Relaxed surfaces of Nd2Sc2SiSnO (C2/m)

Miller indices refer to the conventional cell with roughly a = 17.0 Å, b = 4.3 Å, c = 8.7 Å, beta = 105.2°. A slab's termination, or an adsorbate's site, needn't be the most stable one. Unless it was free, the lattice is the bulk crystal's, which may come from another functional.

A (100) slab (4 Nd, 2 O, 4 Sc, 2 Si and 2 Sn atoms, net moment 1.7 μB), relaxed in RPBE:
14
Lattice="4.3729 0 0 0 8.8088 0 0 0 21.3176" pbc="T T F"
Nd 0 0.104 8
Nd 0 4.105 8
Sn 2.186 6.509 8.323
Si 2.186 2.104 8.789
Sc 0 6.509 10.609
Sc 0 2.105 10.709
O 0 4.307 10.659
Sc 2.186 4.307 10.659
O 0 8.711 10.659
Sc 2.186 8.711 10.659
Si 2.186 6.509 12.528
Sn 2.186 2.105 12.995
Nd 0 4.509 13.318
Nd 0 8.509 13.318

A (100) slab with N added as an adsorbate (1 N, 8 Nd, 4 O, 8 Sc, 4 Si and 4 Sn atoms), relaxed in RPBE with the first 20 atoms held:
29
Lattice="8.7458 0 0 0 8.8088 0 0 0 21.3176" pbc="T T F"
Nd 0 0.104 6.75
Nd 4.373 0.104 6.75
Nd 0 4.105 6.75
Nd 4.373 4.105 6.75
Sn 2.186 6.509 7.073
Sn 6.559 6.509 7.073
Si 2.186 2.104 7.539
Si 6.559 2.104 7.539
O 0 4.307 9.409
Sc 2.186 4.307 9.409
O 4.373 4.307 9.409
Sc 6.559 4.307 9.409
Sc 0 6.509 9.359
Sc 4.373 6.509 9.359
O 0 8.711 9.409
Sc 2.186 8.711 9.409
O 4.373 8.711 9.409
Sc 6.559 8.711 9.409
Sc 0 2.105 9.459
Sc 4.373 2.105 9.459
Si 2.201 6.509 11.156
Si 6.568 6.509 11.306
Sn 2.185 2.104 11.746
Sn 6.572 2.105 11.762
Nd 4.357 4.516 12.104
Nd 4.357 8.502 12.104
Nd 0.204 4.684 12.245
Nd 0.204 8.334 12.245
N 1.608 6.509 12.873

A (100) slab with N added as an adsorbate (1 N, 8 Nd, 4 O, 8 Sc, 4 Si and 4 Sn atoms), relaxed in RPBE with the first 20 atoms held:
29
Lattice="8.7458 0 0 0 8.8088 0 0 0 21.3176" pbc="T T F"
Nd 0 0.104 6.75
Nd 4.373 0.104 6.75
Nd 0 4.105 6.75
Nd 4.373 4.105 6.75
Sn 2.186 6.509 7.073
Sn 6.559 6.509 7.073
Si 2.186 2.104 7.539
Si 6.559 2.104 7.539
O 0 4.307 9.409
Sc 2.186 4.307 9.409
O 4.373 4.307 9.409
Sc 6.559 4.307 9.409
Sc 0 6.509 9.359
Sc 4.373 6.509 9.359
O 0 8.711 9.409
Sc 2.186 8.711 9.409
O 4.373 8.711 9.409
Sc 6.559 8.711 9.409
Sc 0 2.104 9.459
Sc 4.373 2.104 9.459
Si 2.186 6.509 11.046
Si 6.559 6.509 11.329
Sn 2.186 2.104 11.747
Sn 6.559 2.104 11.777
Nd 0.214 4.669 12.205
Nd 4.159 4.669 12.205
Nd 0.214 8.349 12.205
Nd 4.159 8.349 12.205
N 2.186 6.509 12.84
